Relaxed structures from a DFT study of AlClF2 adsorbed on Al/Co-terminated CoAl(110)

They can include metastable forms and reference structures, such as a clean host or a free molecule. Learned potentials proposed many of the starting structures, and made any amorphous part.

A slab (Al33ClCo32F2), relaxed in rev-vdW-DF2 with the first 32 atoms held:
68
Lattice="9.8332 0 0 -3.2777 9.2708 0 0 0 22.5" pbc="T T F"
Al 0 0 6
Co 2.458 0 6
Al 4.917 0 6
Co 7.375 0 6
Co -0.819 2.318 6
Al 1.639 2.318 6
Co 4.097 2.318 6
Al 6.555 2.318 6
Al -1.639 4.635 6
Co 0.819 4.635 6
Al 3.278 4.635 6
Co 5.736 4.635 6
Co -2.458 6.953 6
Al 0 6.953 6
Co 2.458 6.953 6
Al 4.917 6.953 6
Co 0.819 1.159 8.007
Al 3.278 1.159 8.007
Co 5.736 1.159 8.007
Al 8.194 1.159 8.007
Al 0 3.477 8.007
Co 2.458 3.477 8.007
Al 4.917 3.477 8.007
Co 7.375 3.477 8.007
Co -0.819 5.794 8.007
Al 1.639 5.794 8.007
Co 4.097 5.794 8.007
Al 6.555 5.794 8.007
Al -1.639 8.112 8.007
Co 0.819 8.112 8.007
Al 3.278 8.112 8.007
Co 5.736 8.112 8.007
Al 0.003 0.005 10
Al 4.926 0.005 10.047
Co 7.356 0 10.039
Al 1.634 2.318 10.01
Co 4.105 2.31 10.007
Al 6.556 2.313 10.037
Co 9.009 2.324 9.995
Al -1.636 4.641 10.013
Co 0.816 4.635 9.998
Al 3.273 4.635 9.994
Co 5.745 4.631 9.986
Al -0.003 6.945 10.007
Co -2.454 6.955 9.998
Co 2.463 6.962 10.018
Al 4.92 6.952 10.018
Co -0.819 9.264 9.983
Co 0.811 1.153 11.928
Co 2.47 3.481 11.921
Co 7.397 3.502 11.931
Co 4.101 5.749 11.905
Co -0.82 5.795 11.943
Co 0.814 8.114 11.949
Co 5.777 8.13 11.915
Al 3.236 1.143 12.08
Co 5.758 1.16 12.052
Al 8.22 1.16 12.113
Al 0.02 3.477 12.142
Al 4.912 3.484 12.088
Al 1.634 5.806 12.135
Al 6.552 5.81 12.133
Al -1.606 8.122 12.175
Al 3.341 8.039 12.295
F 3.091 7.971 14.202
Al 1.395 8.612 14.169
Cl 5.437 1.51 14.38
F 0.595 8.248 15.579

A slab (Al33ClCo32F2), relaxed in rev-vdW-DF2 with the first 32 atoms held:
68
Lattice="9.8332 0 0 -3.2777 9.2708 0 0 0 22.5" pbc="T T F"
Al 0 0 6
Co 2.458 0 6
Al 4.917 0 6
Co 7.375 0 6
Co -0.819 2.318 6
Al 1.639 2.318 6
Co 4.097 2.318 6
Al 6.555 2.318 6
Al -1.639 4.635 6
Co 0.819 4.635 6
Al 3.278 4.635 6
Co 5.736 4.635 6
Co -2.458 6.953 6
Al 0 6.953 6
Co 2.458 6.953 6
Al 4.917 6.953 6
Co 0.819 1.159 8.007
Al 3.278 1.159 8.007
Co 5.736 1.159 8.007
Al 8.194 1.159 8.007
Al 0 3.477 8.007
Co 2.458 3.477 8.007
Al 4.917 3.477 8.007
Co 7.375 3.477 8.007
Co -0.819 5.794 8.007
Al 1.639 5.794 8.007
Co 4.097 5.794 8.007
Al 6.555 5.794 8.007
Al -1.639 8.112 8.007
Co 0.819 8.112 8.007
Al 3.278 8.112 8.007
Co 5.736 8.112 8.007
Al 0 0.004 10.011
Co 2.459 0.002 9.997
Co 7.374 0 10.043
Al 1.641 2.321 10.007
Co 4.1 2.315 9.987
Al 6.566 2.325 10.006
Co 9.01 2.312 10.025
Al -1.637 4.639 10.011
Co 0.816 4.638 9.997
Al 3.275 4.632 10.007
Co 5.735 4.635 9.997
Al -0.003 6.95 10.011
Co -2.456 6.951 9.991
Co 2.462 6.958 10.025
Al 4.913 6.952 10.011
Al 1.636 9.258 10.006
Co 0.834 1.172 11.925
Co 5.73 1.163 11.908
Co 2.461 3.474 11.926
Co 7.376 3.497 11.92
Co -0.828 5.801 11.939
Co 4.09 5.776 11.925
Co 0.8 8.104 11.92
Co 5.733 8.114 11.907
Al 0.008 3.488 12.137
Al 1.631 5.782 12.137
Al 6.544 5.801 12.132
Al -1.649 8.121 12.132
Al 3.304 1.17 12.154
Al 4.915 3.448 12.154
Al 8.215 1.17 12.334
Al 3.274 8.088 12.334
Al 6.131 0.878 14.204
F 7.906 1.244 14.246
F 3.103 8.354 14.245
Cl 5.14 1.574 15.928

A slab (Al33ClCo32F2), relaxed in rev-vdW-DF2 with the first 32 atoms held:
68
Lattice="9.8332 0 0 -3.2777 9.2708 0 0 0 22.5" pbc="T T F"
Al 0 0 6
Co 2.458 0 6
Al 4.917 0 6
Co 7.375 0 6
Co -0.819 2.318 6
Al 1.639 2.318 6
Co 4.097 2.318 6
Al 6.555 2.318 6
Al -1.639 4.635 6
Co 0.819 4.635 6
Al 3.278 4.635 6
Co 5.736 4.635 6
Co -2.458 6.953 6
Al 0 6.953 6
Co 2.458 6.953 6
Al 4.917 6.953 6
Co 0.819 1.159 8.007
Al 3.278 1.159 8.007
Co 5.736 1.159 8.007
Al 8.194 1.159 8.007
Al 0 3.477 8.007
Co 2.458 3.477 8.007
Al 4.917 3.477 8.007
Co 7.375 3.477 8.007
Co -0.819 5.794 8.007
Al 1.639 5.794 8.007
Co 4.097 5.794 8.007
Al 6.555 5.794 8.007
Al -1.639 8.112 8.007
Co 0.819 8.112 8.007
Al 3.278 8.112 8.007
Co 5.736 8.112 8.007
Al 4.919 0.005 10.011
Co 7.375 0 10.001
Co -0.813 2.323 10.016
Al 1.643 2.317 10.021
Co 4.102 2.32 9.997
Al 6.555 2.312 10.014
Al -1.632 4.638 10.032
Co 0.802 4.633 10.038
Al 3.277 4.641 9.997
Co 5.732 4.63 9.981
Co -2.452 6.946 10.005
Al 0 6.948 10.041
Co 2.453 6.96 9.995
Al 4.911 6.954 10.015
Co -0.81 9.266 9.988
Al 6.553 9.268 9.995
Co 0.82 1.11 11.908
Co 5.732 1.153 11.94
Co 2.504 3.502 11.916
Co 4.075 5.78 11.927
Co 0.842 8.142 11.938
Co 5.756 8.125 11.927
Co 7.387 3.498 11.95
Co -0.822 5.77 12.019
Al 3.272 1.179 12.135
Al 8.186 1.18 12.147
Al 1.645 5.806 12.122
Al 6.497 5.785 12.077
Al -1.626 8.113 12.106
Al 3.302 8.11 12.143
Al 4.959 3.481 12.175
Al 0.071 3.394 12.306
F -0.149 3.44 14.205
Al 8.01 4.143 14.178
F -1.287 5.816 14.162
Cl 6.93 3.654 15.925

A slab (Al33ClCo32F2), relaxed in rev-vdW-DF2 with the first 32 atoms held:
68
Lattice="9.8332 0 0 -3.2777 9.2708 0 0 0 22.5" pbc="T T F"
Al 0 0 6
Co 2.458 0 6
Al 4.917 0 6
Co 7.375 0 6
Co -0.819 2.318 6
Al 1.639 2.318 6
Co 4.097 2.318 6
Al 6.555 2.318 6
Al -1.639 4.635 6
Co 0.819 4.635 6
Al 3.278 4.635 6
Co 5.736 4.635 6
Co -2.458 6.953 6
Al 0 6.953 6
Co 2.458 6.953 6
Al 4.917 6.953 6
Co 0.819 1.159 8.007
Al 3.278 1.159 8.007
Co 5.736 1.159 8.007
Al 8.194 1.159 8.007
Al 0 3.477 8.007
Co 2.458 3.477 8.007
Al 4.917 3.477 8.007
Co 7.375 3.477 8.007
Co -0.819 5.794 8.007
Al 1.639 5.794 8.007
Co 4.097 5.794 8.007
Al 6.555 5.794 8.007
Al -1.639 8.112 8.007
Co 0.819 8.112 8.007
Al 3.278 8.112 8.007
Co 5.736 8.112 8.007
Al -0.003 0.008 10.016
Co 7.368 0.009 9.998
Co -0.809 2.328 10.019
Al 1.642 2.319 10.017
Co 4.107 2.31 9.999
Al 6.56 2.32 10.02
Co 0.803 4.625 9.999
Al 3.279 4.63 10.006
Co 5.733 4.639 9.997
Al 8.177 4.613 9.982
Al 0.007 6.965 10.022
Co 2.451 6.961 10.009
Al 4.917 6.959 10.007
Co 7.369 6.954 9.979
Co -0.803 9.262 10.019
Al 1.636 9.266 10.058
Co 0.819 1.185 11.938
Co 2.466 3.47 11.924
Co 7.396 3.49 11.934
Co -0.872 5.763 11.868
Co 4.099 5.807 11.921
Co 5.714 8.123 11.929
Co 5.753 1.185 11.955
Al 3.278 1.165 12.133
Al 4.926 3.498 12.14
Al 1.643 5.754 12.052
Al -1.694 8.098 12.1
Co 0.774 8.076 12.079
Al 3.283 8.123 12.105
Al 8.214 1.183 12.154
Al 6.556 5.816 12.154
Al 0.038 3.509 12.464
Al -0.715 5.691 14.17
F 0.031 4.055 14.366
Cl 0.863 7.406 14.402
F -1.769 5.927 15.435

A slab (Al33ClCo32F2), relaxed in rev-vdW-DF2 with the first 32 atoms held:
68
Lattice="9.8332 0 0 -3.2777 9.2708 0 0 0 22.5" pbc="T T F"
Al 0 0 6
Co 2.458 0 6
Al 4.917 0 6
Co 7.375 0 6
Co -0.819 2.318 6
Al 1.639 2.318 6
Co 4.097 2.318 6
Al 6.555 2.318 6
Al -1.639 4.635 6
Co 0.819 4.635 6
Al 3.278 4.635 6
Co 5.736 4.635 6
Co -2.458 6.953 6
Al 0 6.953 6
Co 2.458 6.953 6
Al 4.917 6.953 6
Co 0.819 1.159 8.007
Al 3.278 1.159 8.007
Co 5.736 1.159 8.007
Al 8.194 1.159 8.007
Al 0 3.477 8.007
Co 2.458 3.477 8.007
Al 4.917 3.477 8.007
Co 7.375 3.477 8.007
Co -0.819 5.794 8.007
Al 1.639 5.794 8.007
Co 4.097 5.794 8.007
Al 6.555 5.794 8.007
Al -1.639 8.112 8.007
Co 0.819 8.112 8.007
Al 3.278 8.112 8.007
Co 5.736 8.112 8.007
Co 2.449 0.004 9.996
Co -0.812 2.311 9.996
Co 4.084 2.327 10.013
Al 6.559 2.316 10.013
Al -1.639 4.633 10.011
Co 0.833 4.625 10.013
Al 3.272 4.627 10.033
Co 5.739 4.641 9.987
Co 7.374 6.949 10.004
Al -0.003 6.956 10.013
Co 2.463 6.958 9.987
Al 4.927 6.969 9.996
Al 1.637 9.27 10.011
Co 4.093 9.269 10.003
Al 6.552 9.265 10.02
Al 1.641 2.321 10.051
Co 0.801 1.133 11.947
Co 5.728 1.15 11.93
Co 7.391 3.472 11.929
Co -0.826 5.784 11.93
Co 4.116 5.821 11.908
Co 0.81 8.126 11.929
Co 5.726 8.097 11.944
Al 3.279 1.147 12.114
Al 8.177 1.145 12.146
Al -0.011 3.474 12.114
Co 2.473 3.498 12.081
Al 4.962 3.491 12.09
Al 1.638 5.842 12.091
Al -1.646 8.091 12.147
Al 6.538 5.775 12.202
Al 3.265 8.09 12.199
Al 3.933 5.559 14.259
Cl 2.591 3.642 14.409
F 5.367 5.11 15.02
F 3.024 6.75 15.025
